Relaxed structures: Pd(111) on LiYF4(101) (scheelite structure)

The metal film is strained to fit the substrate, and the learned potential PET-MAD placed it. DFT then relaxed the substrate's upper half and the film's two nearest planes, with the rest of the film rigid.

The substrate's slab alone (48 F, 12 Li and 12 Y atoms), relaxed in r2SCAN+rVV10:
72
Lattice="2.3827 -9.4239 0 8.5021 4.712 0 0 0 28.6739" pbc="T T F"
F 3.481 -6.007 5.5
F 5.52 -1.295 5.5
F 7.56 3.417 5.5
Li 4.984 -5.251 6.134
Li 0.562 -0.539 6.134
Li 7.024 -0.539 6.134
F 1.523 -4.391 6.428
F 7.985 -4.391 6.428
F 3.562 0.321 6.428
F 6.264 -6.447 6.702
F 1.841 -1.735 6.702
F 8.303 -1.735 6.702
F 3.317 -8.333 6.956
Y 2.048 -6.42 7.017
F 5.357 -3.621 6.956
Y 4.087 -1.708 7.017
F 7.397 1.091 6.956
Y 6.127 3.004 7.017
F 3.966 -6.013 8.118
Y 0.843 -3.192 8.127
Y 7.305 -3.192 8.127
F 6.006 -1.301 8.118
Y 2.883 1.52 8.127
F 8.046 3.411 8.118
F 3.114 -3.22 8.408
F 9.576 -3.22 8.408
F 5.154 1.492 8.408
F 1.379 -5.257 8.845
F 7.841 -5.257 8.845
F 3.419 -0.545 8.845
Li 4.08 -4.564 9.305
Li 10.542 -4.564 9.305
Li 6.119 0.148 9.305
F 3.661 -8.414 9.685
F 5.701 -3.703 9.685
F 7.74 1.009 9.685
F 5.697 -6.869 10.101
F 1.272 -2.154 10.101
F 7.737 -2.167 10.105
Li 7.346 -6.068 10.456
Li 2.921 -1.356 10.455
Li 9.383 -1.354 10.455
F 3.57 -5.34 10.931
F 5.606 -0.632 10.926
F 7.639 4.082 10.924
F 3.859 -2.675 11.384
F 10.328 -2.671 11.379
F 5.903 2.036 11.38
F 7.441 -4.583 11.627
F 3.032 0.144 11.6
F 9.496 0.147 11.595
Y 4.106 -7.409 11.657
Y 6.137 -2.701 11.658
Y 8.183 2.012 11.657
Y 9.346 -4.192 12.747
F 6.045 -6.992 12.846
Y 2.874 -4.198 12.758
F 8.08 -2.281 12.845
Y 4.916 0.515 12.751
F 1.619 -2.28 12.852
F 3.095 -8.871 13.072
F 5.132 -4.159 13.077
F 7.171 0.554 13.074
F 3.425 -6.214 13.364
F 5.468 -1.5 13.362
F 7.509 3.214 13.359
Li 6.368 -5.374 13.706
Li 1.904 -0.678 13.755
Li 8.356 -0.682 13.759
F 1.401 -4.638 14.248
F 3.454 0.074 14.249
F 7.906 -4.624 14.263

The substrate's slab alone (48 F, 12 Li and 12 Y atoms), relaxed in r2SCAN+rVV10:
72
Lattice="2.3827 -9.4239 0 8.5021 4.712 0 0 0 28.6739" pbc="T T F"
F 3.481 -6.007 5.5
F 5.52 -1.295 5.5
F 7.56 3.417 5.5
Li 4.984 -5.251 6.134
Li 0.562 -0.539 6.134
Li 7.024 -0.539 6.134
F 1.523 -4.391 6.428
F 7.985 -4.391 6.428
F 3.562 0.321 6.428
F 6.264 -6.447 6.702
F 1.841 -1.735 6.702
F 8.303 -1.735 6.702
F 3.317 -8.333 6.956
Y 2.048 -6.42 7.017
F 5.357 -3.621 6.956
Y 4.087 -1.708 7.017
F 7.397 1.091 6.956
Y 6.127 3.004 7.017
F 3.966 -6.013 8.118
Y 0.843 -3.192 8.127
Y 7.305 -3.192 8.127
F 6.006 -1.301 8.118
Y 2.883 1.52 8.127
F 8.046 3.411 8.118
F 3.114 -3.22 8.408
F 9.576 -3.22 8.408
F 5.154 1.492 8.408
F 1.379 -5.257 8.845
F 7.841 -5.257 8.845
F 3.419 -0.545 8.845
Li 4.08 -4.564 9.305
Li 10.542 -4.564 9.305
Li 6.119 0.148 9.305
F 3.661 -8.414 9.685
F 5.701 -3.703 9.685
F 7.74 1.009 9.685
F 5.685 -6.855 10.095
F 1.263 -2.143 10.095
F 7.725 -2.143 10.095
Li 7.324 -6.035 10.461
Li 2.901 -1.323 10.461
Li 9.364 -1.323 10.461
F 3.548 -5.307 10.921
F 5.587 -0.596 10.921
F 7.627 4.117 10.921
F 3.853 -2.641 11.363
F 10.315 -2.641 11.363
F 5.892 2.071 11.363
Y 4.086 -7.372 11.648
F 7.418 -4.558 11.645
Y 6.125 -2.66 11.648
F 2.996 0.154 11.645
F 9.458 0.154 11.645
Y 8.165 2.052 11.648
F 6.032 -6.946 12.818
Y 2.873 -4.151 12.751
Y 9.336 -4.151 12.751
F 1.61 -2.235 12.818
F 8.072 -2.235 12.818
Y 4.913 0.561 12.751
F 3.082 -8.83 13.068
F 5.122 -4.119 13.068
F 7.161 0.593 13.068
F 3.4 -6.174 13.344
F 5.44 -1.462 13.344
F 7.479 3.25 13.344
Li 6.399 -5.315 13.632
Li 1.976 -0.603 13.632
Li 8.438 -0.603 13.632
F 1.438 -4.559 14.266
F 7.9 -4.56 14.266
F 3.478 0.153 14.266

The strained film alone (56 Pd atoms), relaxed in r2SCAN+rVV10:
56
Lattice="2.3827 -9.4239 0 8.5021 4.712 0 0 0 28.6739" pbc="T T F"
Pd 4.483 -7.18 16.53
Pd 3.195 -4.824 16.53
Pd 5.965 -4.824 16.53
Pd 8.734 -4.824 16.53
Pd 1.907 -2.468 16.53
Pd 4.677 -2.468 16.53
Pd 7.446 -2.468 16.53
Pd 10.216 -2.468 16.53
Pd 0.619 -0.112 16.53
Pd 3.389 -0.112 16.53
Pd 6.158 -0.112 16.53
Pd 8.928 -0.112 16.53
Pd 4.87 2.244 16.53
Pd 7.64 2.244 16.53
Pd 3.126 -7.941 18.803
Pd 1.838 -5.585 18.803
Pd 4.607 -5.585 18.803
Pd 7.377 -5.585 18.803
Pd 3.319 -3.229 18.803
Pd 6.089 -3.229 18.803
Pd 8.858 -3.229 18.803
Pd 2.031 -0.873 18.803
Pd 4.801 -0.873 18.803
Pd 7.57 -0.873 18.803
Pd 3.513 1.483 18.803
Pd 6.282 1.483 18.803
Pd 9.052 1.483 18.803
Pd 7.764 3.839 18.803
Pd 3.247 -6.347 21.046
Pd 6.016 -6.347 21.046
Pd 1.959 -3.991 21.046
Pd 4.728 -3.991 21.046
Pd 7.498 -3.992 21.046
Pd 10.268 -3.991 21.046
Pd 0.671 -1.635 21.046
Pd 3.44 -1.635 21.046
Pd 6.21 -1.635 21.046
Pd 8.979 -1.636 21.046
Pd 2.152 0.72 21.046
Pd 4.922 0.721 21.046
Pd 7.691 0.721 21.046
Pd 6.403 3.077 21.046
Pd 1.83 -7.133 23.292
Pd 4.599 -7.133 23.292
Pd 3.311 -4.777 23.292
Pd 6.081 -4.777 23.292
Pd 8.851 -4.777 23.292
Pd 2.023 -2.421 23.292
Pd 4.793 -2.421 23.292
Pd 7.562 -2.421 23.292
Pd 0.735 -0.065 23.292
Pd 3.505 -0.065 23.292
Pd 6.274 -0.065 23.292
Pd 9.044 -0.065 23.292
Pd 4.986 2.291 23.292
Pd 7.756 2.291 23.292
